Relaxed structures from a DFT study of these cases:
- an O vacancy near the interface of amorphous Al2O3 on amorphous InGaZn4O7
- an O vacancy with added H near the interface of amorphous Al2O3 on amorphous InGaZn4O7

They can include metastable forms and reference structures, such as a clean host or a free molecule. Learned potentials proposed many of the starting structures, and made any amorphous part.

A periodic cell (Al52Ga11HIn11O154Zn44, charge +3), relaxed in HSE06:
273
Lattice="11 0 0 0 11 0 0 0 25.5228" pbc="T T T"
Al 3.631 1.332 0.011
Zn 3.578 4.382 0.034
Zn 0.561 1.32 0.157
O 5.532 3.901 0.16
O 8.562 7.745 0.175
Al 10.701 4.577 0.351
Zn 2.264 6.946 0.355
Zn 10.524 7.891 0.394
Zn 5.104 8.627 0.363
Ga 6.663 0.486 0.465
O 7.009 9.716 0.573
In 7.574 5.824 0.651
O 3.218 8.82 0.771
Zn 8.619 2.311 1.365
O 3.009 5.588 1.437
O 6.027 7.191 1.439
O 3.95 1.86 1.672
O 10.429 1.56 1.806
O 6.878 1.355 2.07
O 7.76 3.986 2.052
O 10.864 4.474 2.149
O 0.881 7.584 2.1
In 7.746 8.449 2.112
In 5.71 3.183 2.204
Zn 4.473 6.499 2.374
Zn 1.382 5.692 2.575
O 8.707 6.611 2.586
Zn 2.371 8.882 2.585
Zn 10.666 10.894 2.743
Ga 3.046 0.951 3.004
O 9.515 9.359 2.973
O 1.654 10.674 3.015
Zn 0.334 2.772 3.147
O 4.871 4.854 3.338
Zn 10.458 7.659 3.477
In 8.948 4.81 3.609
O 3.782 7.877 3.621
Zn 6.282 0.545 3.745
O 6.951 9.563 3.668
O 2.171 2.409 3.823
O 4.363 10.946 3.791
O 5.443 2.448 4.253
Zn 5.261 8.903 4.413
O 1.97 5.427 4.472
In 3.454 3.831 4.625
Ga 8.648 10.007 4.62
O 10.199 3.366 4.71
O 10.267 0.16 4.777
Zn 5.771 5.689 4.831
O 0.912 8.37 4.841
Zn 1.054 10.328 5.017
O 9.924 6.305 5.06
Zn 2.592 7.3 5.069
O 7.566 4.937 5.247
O 7.653 0.459 5.35
O 6.346 7.321 5.582
Zn 4.217 0.44 5.66
In 0.37 4.826 5.733
Zn 9.397 1.602 5.873
In 6.458 3.073 5.942
Ga 8.125 6.82 5.914
O 8.877 8.647 5.863
O 4.77 4.462 6.138
O 2.36 0.2 6.186
O 5.01 9.702 6.174
In 10.741 7.946 6.546
O 1.787 3.559 6.681
Zn 6.581 10.726 6.834
Zn 1.405 1.662 6.863
O 3.224 7.67 6.863
O 5.365 1.443 6.962
O 8.103 2.583 7.114
Zn 5.277 8.077 7.206
O 0.514 6.144 7.422
Zn 2.74 9.562 7.4
O 10.624 1.488 7.552
O 0.76 9.332 7.611
O 8.664 6.825 7.745
Zn 4.643 5.071 7.953
Zn 2.237 6.804 8.254
O 6.65 9.64 8.425
Zn 4.184 1.132 8.484
Ga 1.918 3.8 8.526
O 5.567 6.691 8.528
Zn 10.967 10.803 8.535
Zn 6.973 2.183 8.632
Zn 9.683 2.875 8.575
O 5.902 3.91 8.924
Zn 10.155 5.746 8.9
O 3.766 10.287 8.915
O 2.581 2.138 8.974
Zn 7.204 5.582 9.015
In 8.222 8.486 9.006
O 3.047 5.109 9.104
O 0.335 3.968 9.414
O 8.732 4.466 9.392
O 9.411 10.081 9.59
O 5.612 1.401 9.867
O 8.529 2.024 10.046
O 2.388 7.6 9.976
Zn 5.643 10.295 10.102
O 1.08 10.889 10.154
O 10.424 7.089 10.282
O 7.46 7.125 10.39
Zn 5.459 7.329 10.373
Ga 5.387 3.113 10.547
In 2.762 9.556 10.628
Ga 8.517 0.335 10.744
In 2.07 1.588 10.918
Zn 3.392 5.286 11.135
Ga 1.033 7.202 11.115
Ga 8.44 3.638 11.159
O 4.7 8.886 11.22
Zn 10.695 9.778 11.203
Zn 0.364 4.391 11.337
O 7.114 10.437 11.358
O 3.837 3.318 11.527
O 6.68 3.924 11.566
Zn 8.895 6.951 11.665
O 9.608 4.943 11.907
O 3.013 0.127 12.023
O 9.821 0.276 12.041
O 4.91 6.184 11.966
O 1.667 5.729 12.114
O 1.069 8.74 12.113
O 0.769 2.663 12.168
O 9.277 8.639 12.599
Zn 6.455 5.39 12.828
Ga 10.251 1.762 12.921
O 8.593 2.549 12.85
Zn 4.756 7.954 12.969
Zn 7.666 9.674 13.016
Zn 4.35 3.351 13.47
O 7.965 6.319 13.63
Zn 10.828 8.44 13.63
Al 3.078 0.056 13.739
Zn 9.715 5.502 13.789
O 3.032 7.52 13.913
Al 2.078 6.047 14.026
O 3.327 1.716 14.123
Zn 1.632 2.735 14.124
O 6.345 8.425 14.085
O 2.782 4.386 14.198
O 0.285 6.657 14.32
O 0.196 1.42 14.417
O 6.336 4.032 14.429
O 4.228 9.907 14.441
Ga 8.031 3.134 14.528
O 7.261 10.703 14.643
O 1.721 10.111 14.689
O 9.776 3.885 14.778
Al 7.59 7.463 14.966
Al 2.963 8.807 15.083
H 3.881 2.227 15.333
Al 5.83 9.867 15.279
Al 0.446 0.128 15.541
O 9.121 7.901 15.77
O 7.972 1.936 15.91
O 9.824 10.454 15.863
Al 8.208 0.224 15.986
O 4.242 2.858 16.05
Al 6.116 4.942 16.015
O 1.959 5.974 15.973
Al 3.008 4.331 16.137
O 4.446 5.463 16.071
O 1.413 3.283 16.205
O 6.804 6.533 16.2
Al 0.361 6.712 16.154
Al 10.701 3.855 16.263
O 5.343 0.168 16.609
O 3.248 8.298 16.692
O 6.437 8.949 16.699
O 10.281 5.53 16.841
O 7.56 4.254 16.921
O 0.48 8.316 16.922
Al 9.819 9.015 16.92
O 0.92 0.613 17.064
Al 4.845 1.71 17.285
O 9.889 2.932 17.417
Al 3.532 6.383 17.434
Al 1.616 2.056 17.593
Al 8.016 2.587 17.625
O 7.805 0.019 17.728
Al 8.688 5.398 17.696
Al 6.425 7.499 17.807
O 3.077 4.619 17.931
Al 1.985 8.607 17.94
O 3.258 1.532 18.04
Al 6.146 10.257 17.995
O 6.17 2.51 18.174
O 5.037 6.543 18.431
O 7.781 6.615 18.579
O 2.382 7.075 18.624
O 9.552 9.425 18.626
O 2.286 10.029 18.86
O 1.097 2.962 18.985
O 5.941 8.837 19.068
O 8.763 1.906 19.178
Al 10.201 3.073 19.229
O 9.146 4.569 19.226
Al 8.977 0.139 19.261
O 5.16 0.233 19.299
Al 3.369 0.336 19.321
Al 2.522 4.169 19.537
Al 5.755 3.13 19.772
O 3.967 3.102 20.142
O 6.456 4.721 20.096
O 1.132 5.272 20.103
Al 5.187 5.944 20.09
O 0.753 8.408 20.077
Al 10.017 8.504 20.056
Al 8.144 5.651 20.232
O 10.696 0.253 20.255
Al 2.032 6.914 20.355
Al 1.197 10.138 20.436
O 9.322 7.012 20.477
O 7.777 10.754 20.549
O 3.568 5.566 20.635
Al 5.038 8.64 20.579
O 2.454 0.411 20.82
Al 6.155 0.358 20.899
O 10.551 3.009 21.02
O 3.311 8.307 20.965
O 5.943 2.083 21.172
O 5.87 7.167 21.183
Al 0.585 4.354 21.468
O 9.565 9.184 21.646
O 5.268 10.008 21.628
Al 10.771 1.392 21.705
Al 4.279 2.625 21.879
O 2.202 3.753 22.063
O 8.384 5.574 22.069
O 1.838 6.63 22.15
Al 9.05 7.312 22.207
Al 8.424 10.454 22.229
O 0.954 10.07 22.355
O 9.244 1.097 22.516
Al 3.297 5.325 22.526
Al 2.362 0.31 22.607
Al 2.983 8.055 22.748
O 3.976 1.137 22.785
O 4.73 4.084 22.826
O 6.844 0.311 22.949
O 1.082 1.599 22.971
O 10.797 4.819 22.992
O 7.639 7.961 22.99
O 4.226 6.821 23.149
Al 5.989 7.221 23.082
O 10.448 7.494 23.298
O 7.574 3.384 23.396
Al 8.973 4.586 23.364
Al 10.633 9.309 23.381
Al 5.067 10.554 23.373
Al 7.904 1.657 23.512
O 3.263 9.831 23.479
Al 0.829 6.349 23.668
Al 1.66 3.261 23.788
O 8.977 9.936 23.899
Al 6.064 4.225 23.996
O 2.294 5.092 24.099
O 5.761 8.866 24.079
O 6.551 5.889 24.214
O 1.948 7.859 24.222
Al 7.71 8.881 24.552
O 3.04 2.73 24.75
Al 2.134 9.555 25.005
O 5.062 0.397 25.067
O 0.417 3.164 25.118
O 9.085 4.726 25.148
O 0.312 9.536 25.089
O 8.022 1.464 25.235
O 0.36 6.141 25.437
O 2.191 0.305 25.494

A periodic cell (Al52Ga11HIn11O154Zn44, charge +3), relaxed in HSE06:
273
Lattice="11 0 0 0 11 0 0 0 25.5228" pbc="T T T"
O 2.186 0.299 0.002
Al 3.622 1.327 0.042
Zn 3.574 4.384 0.036
Zn 0.554 1.312 0.166
O 5.534 3.911 0.164
O 8.555 7.739 0.166
Al 10.697 4.573 0.35
Zn 2.247 6.953 0.372
Zn 10.518 7.897 0.375
Zn 5.1 8.62 0.361
Ga 6.659 0.487 0.465
In 7.567 5.819 0.645
O 7.007 9.717 0.567
O 3.217 8.818 0.774
Zn 8.619 2.309 1.372
O 3.006 5.586 1.442
O 6.028 7.184 1.437
O 3.934 1.861 1.703
O 10.427 1.558 1.817
O 6.867 1.364 2.071
O 7.759 3.988 2.06
O 0.883 7.58 2.076
In 7.745 8.45 2.105
In 5.702 3.186 2.211
O 10.861 4.472 2.151
Zn 4.472 6.498 2.376
Zn 1.379 5.691 2.583
O 8.719 6.622 2.599
Zn 2.361 8.88 2.594
Zn 10.697 10.896 2.771
O 9.509 9.376 2.943
Ga 3.032 0.935 3.038
O 1.655 10.657 3.05
Zn 0.336 2.77 3.147
O 4.877 4.857 3.35
Zn 10.444 7.665 3.457
In 8.956 4.811 3.612
O 3.78 7.872 3.622
Zn 6.279 0.54 3.736
O 6.935 9.562 3.656
O 4.374 10.944 3.802
O 2.159 2.399 3.865
O 5.417 2.448 4.278
Zn 5.233 8.932 4.41
O 1.979 5.404 4.474
In 3.47 3.824 4.635
Ga 8.637 10.012 4.592
O 10.205 3.347 4.721
O 10.258 0.154 4.784
O 0.887 8.3 4.812
Zn 5.76 5.699 4.852
O 9.927 6.256 5.068
Zn 2.585 7.286 5.065
Zn 0.999 10.245 5.136
O 7.559 4.937 5.244
O 7.639 0.461 5.345
O 6.345 7.319 5.616
Zn 4.245 0.479 5.67
In 0.385 4.811 5.744
Zn 9.372 1.611 5.849
O 8.875 8.625 5.778
In 6.458 3.084 5.947
Ga 8.128 6.817 5.901
O 2.387 0.238 6.152
O 4.774 4.466 6.167
O 4.994 9.711 6.182
In 10.707 7.889 6.546
Zn 1.35 1.69 6.675
O 1.814 3.557 6.714
Zn 6.571 10.726 6.839
O 3.239 7.668 6.852
O 5.378 1.458 7.017
O 8.089 2.588 7.126
Zn 5.281 8.068 7.213
O 0.555 6.123 7.434
O 0.747 9.438 7.356
Zn 2.776 9.581 7.361
O 10.629 1.522 7.504
O 8.813 6.913 7.7
Zn 4.647 5.04 7.999
Zn 2.295 6.743 8.23
O 6.627 9.627 8.426
Zn 10.936 10.798 8.421
Zn 4.184 1.151 8.546
Zn 9.667 2.897 8.536
Zn 6.935 2.19 8.641
Ga 1.931 3.76 8.567
O 5.593 6.674 8.553
Zn 10.166 5.774 8.9
O 3.782 10.29 8.889
O 5.862 3.878 9.013
In 8.197 8.468 8.982
O 2.646 2.172 9.14
O 3.057 5.074 9.163
Zn 7.133 5.508 9.193
O 0.332 3.933 9.427
O 8.752 4.501 9.374
O 9.41 10.068 9.505
O 5.636 1.384 9.94
O 2.424 7.608 9.91
O 8.537 2.046 10.024
O 1.063 10.775 10.021
Zn 5.689 10.317 10.134
O 10.469 7.11 10.298
O 7.487 7.136 10.419
Zn 5.452 7.364 10.376
In 2.791 9.55 10.583
Ga 8.572 0.339 10.681
Ga 5.431 3.075 10.683
In 1.833 1.477 10.889
Ga 8.506 3.652 11.149
Ga 1.111 7.184 11.083
Zn 10.677 9.679 11.121
Zn 3.46 5.197 11.234
O 4.72 8.933 11.235
Zn 0.389 4.41 11.331
O 7.212 10.406 11.346
O 6.774 4.026 11.524
Zn 8.949 7.014 11.69
O 4.026 3.362 11.812
O 9.969 0.334 11.872
O 9.641 4.957 11.919
O 2.894 0.124 12.024
O 4.947 6.234 11.969
O 1.163 8.749 12.031
O 1.698 5.723 12.11
O 0.737 2.676 12.186
O 9.403 8.704 12.627
Zn 6.512 5.455 12.801
Ga 10.215 1.744 12.922
O 8.572 2.529 12.851
Zn 4.753 7.964 12.978
Zn 7.725 9.671 13.029
O 8.003 6.397 13.619
Zn 0.03 8.574 13.627
Al 2.921 10.904 13.716
Zn 4.483 3.461 13.759
Zn 9.735 5.552 13.797
O 3.039 7.487 13.922
Al 2.054 6.038 14.037
Zn 1.552 2.773 14.1
O 6.344 8.454 14.079
O 2.723 4.377 14.199
O 3.08 1.53 14.257
O 0.291 6.711 14.313
O 0.157 1.365 14.399
O 6.4 4.109 14.429
Ga 8.059 3.16 14.53
O 4.144 9.872 14.467
O 7.241 10.722 14.625
O 1.569 9.935 14.652
O 9.803 3.904 14.759
Al 7.58 7.491 14.986
H 3.565 1.875 15.077
Al 2.934 8.725 15.134
Al 5.797 9.885 15.26
Al 0.388 0.094 15.543
O 4.278 2.897 15.846
O 9.089 7.884 15.831
O 7.956 1.953 15.9
O 9.772 10.453 15.893
Al 8.161 0.234 15.993
Al 6.109 4.963 16.037
O 4.429 5.481 16.038
O 1.937 5.981 15.981
Al 3.018 4.305 16.113
O 1.394 3.278 16.19
O 6.778 6.556 16.202
Al 0.341 6.736 16.154
Al 10.696 3.871 16.27
O 5.331 0.197 16.567
O 3.213 8.277 16.747
O 6.4 8.973 16.687
O 10.273 5.538 16.838
O 7.565 4.276 16.921
Al 9.787 9.014 16.948
O 0.95 0.584 17.029
O 0.452 8.319 16.959
Al 4.832 1.796 17.116
O 9.882 2.924 17.407
Al 3.508 6.379 17.42
Al 1.608 2.046 17.554
Al 7.999 2.601 17.618
O 7.766 0.043 17.734
Al 8.683 5.426 17.698
Al 6.402 7.519 17.806
O 3.087 4.593 17.905
O 3.28 1.575 17.955
Al 1.934 8.591 18.024
Al 6.103 10.287 17.985
O 6.136 2.527 18.116
O 5.024 6.536 18.415
O 7.762 6.629 18.585
O 2.369 7.035 18.637
O 9.511 9.444 18.639
O 2.31 10.063 18.845
O 1.091 2.939 18.958
O 5.917 8.848 19.053
O 8.736 1.924 19.175
Al 10.192 3.073 19.222
O 9.149 4.582 19.218
O 5.152 0.236 19.308
Al 8.945 0.153 19.262
Al 3.376 0.399 19.279
Al 2.51 4.139 19.506
Al 5.732 3.114 19.733
O 0.762 8.444 19.988
Al 10.018 8.519 20.049
O 3.944 3.081 20.125
O 6.445 4.705 20.074
O 1.14 5.243 20.101
Al 5.186 5.939 20.076
O 10.686 0.27 20.238
Al 8.138 5.656 20.227
Al 2.062 6.872 20.362
Al 1.203 10.175 20.401
O 9.332 7.019 20.469
O 3.571 5.555 20.635
Al 5.027 8.643 20.57
O 7.765 10.758 20.557
O 2.452 0.456 20.791
Al 6.138 0.356 20.9
O 10.553 3.005 21.01
O 3.303 8.296 20.96
O 5.934 2.087 21.15
O 5.867 7.166 21.167
Al 0.59 4.341 21.475
O 9.574 9.193 21.642
O 5.266 9.999 21.635
Al 10.768 1.391 21.702
Al 4.275 2.622 21.867
O 2.205 3.74 22.073
O 8.38 5.577 22.06
O 1.83 6.623 22.146
Al 9.051 7.314 22.199
Al 8.416 10.455 22.23
O 0.963 10.068 22.316
O 9.241 1.096 22.515
Al 3.3 5.315 22.529
Al 2.366 0.312 22.581
Al 2.979 8.053 22.746
O 3.979 1.133 22.772
O 4.728 4.077 22.823
O 6.836 0.316 22.955
O 1.08 1.589 22.972
O 10.79 4.817 22.989
O 7.637 7.967 22.975
O 4.225 6.818 23.14
Al 5.987 7.222 23.069
O 10.451 7.496 23.287
O 7.572 3.384 23.392
Al 8.967 4.59 23.36
Al 10.636 9.313 23.359
Al 5.061 10.557 23.376
Al 7.903 1.658 23.515
O 3.254 9.835 23.477
Al 0.828 6.345 23.669
Al 1.666 3.248 23.797
O 8.976 9.933 23.893
Al 6.061 4.224 23.993
O 2.294 5.085 24.1
O 5.758 8.863 24.077
O 6.552 5.888 24.201
O 1.95 7.852 24.222
Al 7.706 8.88 24.545
O 3.044 2.721 24.763
Al 2.135 9.556 25.007
O 5.052 0.399 25.076
O 0.416 3.158 25.12
O 9.08 4.722 25.147
O 0.314 9.54 25.064
O 8.019 1.467 25.239
O 0.351 6.137 25.431

A periodic cell (Al52Ga11HIn11O154Zn44, charge +1), relaxed in HSE06:
273
Lattice="11 0 0 0 11 0 0 0 25.5228" pbc="T T T"
Al 3.632 1.339 0
Zn 3.56 4.384 0.031
Zn 0.562 1.334 0.16
O 5.507 3.877 0.159
O 8.577 7.764 0.164
Al 10.706 4.581 0.338
Zn 2.258 6.976 0.371
Zn 10.533 7.902 0.411
Zn 5.104 8.63 0.354
Ga 6.671 0.5 0.458
O 7.026 9.733 0.552
In 7.591 5.836 0.653
O 3.22 8.845 0.77
Zn 8.614 2.315 1.391
O 3.003 5.601 1.427
O 6.013 7.199 1.431
O 3.944 1.849 1.663
O 10.429 1.564 1.799
O 7.741 3.988 2.047
O 6.873 1.36 2.065
O 10.865 4.479 2.129
O 0.879 7.597 2.094
In 7.745 8.457 2.088
In 5.682 3.183 2.214
Zn 4.469 6.495 2.384
O 8.669 6.598 2.54
Zn 1.374 5.699 2.57
Zn 2.379 8.905 2.592
Zn 10.695 10.892 2.735
O 9.517 9.365 2.922
Ga 3.038 0.957 3.013
O 1.654 10.678 3.018
Zn 0.321 2.781 3.144
O 4.824 4.841 3.352
Zn 10.46 7.686 3.498
In 8.915 4.824 3.609
O 3.777 7.885 3.616
O 6.941 9.577 3.627
Zn 6.259 0.548 3.741
O 2.162 2.433 3.779
O 4.349 10.945 3.79
O 5.457 2.431 4.236
Zn 5.28 8.88 4.419
O 1.944 5.465 4.463
Ga 8.635 10.035 4.564
O 10.252 0.172 4.734
O 10.16 3.372 4.681
In 3.381 3.844 4.69
Zn 5.738 5.672 4.841
O 0.866 8.373 4.848
O 9.884 6.301 5.012
Zn 2.56 7.342 5.066
Zn 1.002 10.325 5.108
O 7.653 0.469 5.33
O 7.544 4.948 5.252
O 6.304 7.317 5.57
Zn 4.228 0.407 5.675
In 0.332 4.845 5.713
Zn 9.394 1.61 5.844
O 8.856 8.646 5.75
In 6.454 3.058 5.921
Ga 8.09 6.858 5.9
O 4.775 4.436 6.135
O 2.377 0.204 6.183
O 5.095 9.72 6.155
O 1.763 3.547 6.572
In 10.668 7.97 6.572
O 3.199 7.771 6.836
Zn 6.628 10.736 6.86
O 5.373 1.441 6.969
Zn 1.443 1.641 6.959
O 8.075 2.559 7.106
Zn 5.252 8.126 7.238
O 0.473 6.183 7.367
O 10.601 1.507 7.5
O 0.656 9.491 7.471
Zn 2.652 9.588 7.464
O 8.68 6.953 7.723
Zn 4.641 5.042 7.967
Zn 2.255 6.788 8.196
O 6.651 9.632 8.448
Zn 4.168 1.144 8.488
Zn 9.668 2.896 8.503
Ga 1.892 3.816 8.452
O 5.542 6.714 8.527
Zn 6.907 2.211 8.622
Zn 10.922 10.874 8.57
O 2.497 2.103 8.834
O 2.992 5.136 8.876
Zn 10.16 5.789 8.889
O 3.748 10.296 8.933
O 5.891 3.929 8.984
Zn 7.164 5.67 8.967
O 8.669 4.52 9.2
In 8.203 8.499 9.154
O 0.28 3.994 9.309
O 9.364 10.162 9.612
O 2.265 7.709 9.846
O 5.582 1.404 9.87
O 8.501 2.08 10.038
Zn 5.58 10.245 10.12
O 1.055 10.982 10.157
O 10.386 7.118 10.278
Zn 5.346 7.211 10.421
O 7.434 7.09 10.468
Ga 5.304 3.115 10.588
In 2.726 9.573 10.662
Ga 8.43 0.389 10.752
In 2.147 1.648 10.924
Ga 8.367 3.766 10.931
Ga 1.038 7.206 11.081
Zn 10.661 9.924 11.222
Zn 0.355 4.374 11.276
O 4.647 8.81 11.254
O 3.672 3.192 11.392
O 7.058 10.434 11.363
O 6.681 3.817 11.612
O 9.547 4.915 11.738
Zn 8.946 6.949 11.773
O 4.936 6.115 12.045
O 1.09 8.819 11.98
O 3.011 0.128 12.056
O 9.675 0.398 12.097
O 0.719 2.65 12.068
O 1.528 5.723 12.133
Zn 3.401 4.961 12.187
O 9.308 8.729 12.549
Zn 6.492 5.356 12.874
Ga 10.261 1.848 12.966
Zn 4.655 7.847 13.043
Zn 7.636 9.602 13.004
O 8.764 2.897 13.242
H 6.026 1.72 13.647
Zn 10.935 8.733 13.567
Zn 9.462 4.835 13.724
O 8.095 6.22 13.662
Al 3.002 0.013 13.779
O 2.899 7.334 13.933
Al 1.667 5.915 14.12
O 6.364 8.314 14.1
Ga 7.267 2.541 14.243
Zn 1.605 2.839 14.154
Zn 4.553 2.897 14.213
O 2.909 4.458 14.154
O 3.171 1.615 14.321
O 0.244 7.06 14.308
O 0.244 1.38 14.382
O 6.247 4.154 14.423
O 0.151 4.359 14.405
O 4.144 9.783 14.439
O 1.607 10.009 14.652
O 7.234 10.617 14.65
Al 7.628 7.35 14.989
Al 2.837 8.664 15.033
Al 5.769 9.789 15.26
Al 0.441 0.152 15.555
O 7.97 1.912 15.86
O 9.06 7.976 15.874
O 9.81 10.512 15.882
Al 8.164 0.193 15.986
O 1.507 5.782 16.039
Al 10.987 6.938 16.023
Al 5.946 4.85 16.087
O 4.365 5.741 16.073
O 1.724 3.238 16.244
O 4.68 3.249 16.206
Al 0.18 4.272 16.213
Al 3.12 4.412 16.163
O 6.882 6.431 16.281
O 5.395 0.206 16.559
O 10.009 5.657 16.644
O 3.113 8.246 16.673
O 6.216 8.879 16.717
O 7.435 4.209 16.967
O 0.379 8.381 17.003
Al 9.752 9.126 16.989
O 0.959 0.589 17.082
Al 4.955 1.798 17.198
O 10.132 3.196 17.171
Al 1.712 2.035 17.532
Al 8.167 2.68 17.483
Al 3.568 6.495 17.52
Al 8.532 5.442 17.573
O 7.821 10.837 17.699
Al 6.437 7.494 17.847
Al 1.901 8.62 17.94
O 3.367 1.541 17.962
O 3.137 4.744 17.959
Al 6.114 10.234 17.972
O 6.307 2.357 18.25
O 5.058 6.588 18.515
O 7.777 6.63 18.645
O 2.408 7.149 18.685
O 9.585 9.446 18.708
O 9.031 1.859 18.853
O 1.216 2.963 18.941
O 2.276 10.042 18.851
Al 10.338 3.151 19.026
O 9.132 4.544 19.101
O 6.048 8.845 19.124
Al 9.027 0.137 19.219
O 5.145 0.157 19.308
Al 3.379 0.349 19.264
Al 2.574 4.191 19.521
Al 5.813 3.103 19.747
O 4.012 3.113 20.121
O 6.488 4.698 20.104
O 1.164 5.288 20.083
Al 5.229 5.926 20.141
O 0.783 8.424 20.127
Al 10.054 8.486 20.085
Al 8.209 5.62 20.183
O 10.726 0.256 20.285
Al 2.055 6.938 20.381
Al 1.222 10.159 20.437
O 9.414 6.964 20.488
O 7.831 10.883 20.539
Al 5.083 8.637 20.59
O 3.598 5.57 20.666
Al 6.159 0.347 20.841
O 2.494 0.422 20.801
O 10.567 3.041 20.892
O 3.355 8.319 20.996
O 5.96 2.064 21.169
O 5.887 7.16 21.229
Al 0.591 4.36 21.428
Al 10.777 1.456 21.648
O 9.541 9.18 21.642
O 5.339 10.003 21.645
Al 4.312 2.622 21.855
O 2.206 3.767 22.044
O 8.389 5.556 22.045
O 1.857 6.637 22.159
Al 9.058 7.295 22.201
Al 8.462 10.513 22.214
O 0.99 10.06 22.368
O 9.273 1.158 22.518
Al 3.305 5.323 22.528
Al 2.378 0.322 22.589
O 3.991 1.146 22.779
O 4.738 4.076 22.826
Al 3.014 8.062 22.763
O 1.088 1.621 22.921
O 6.885 0.313 22.989
O 10.801 4.803 22.965
O 7.664 7.925 23.022
Al 6.002 7.214 23.104
O 4.237 6.811 23.185
O 10.466 7.494 23.282
O 7.572 3.388 23.404
Al 8.973 4.587 23.353
Al 10.651 9.307 23.373
Al 5.099 10.566 23.369
Al 7.925 1.67 23.529
O 3.292 9.839 23.482
Al 0.842 6.351 23.663
Al 1.656 3.265 23.761
O 9.004 9.956 23.881
Al 6.059 4.216 24.009
O 2.289 5.088 24.092
O 5.778 8.866 24.078
O 6.556 5.874 24.234
O 1.962 7.866 24.225
Al 7.733 8.901 24.537
O 3.026 2.732 24.741
Al 2.141 9.568 24.992
O 5.07 0.409 25.062
O 0.411 3.166 25.095
O 9.093 4.737 25.134
O 0.321 9.534 25.087
O 8.045 1.478 25.25
O 0.363 6.147 25.427
O 2.185 0.319 25.466
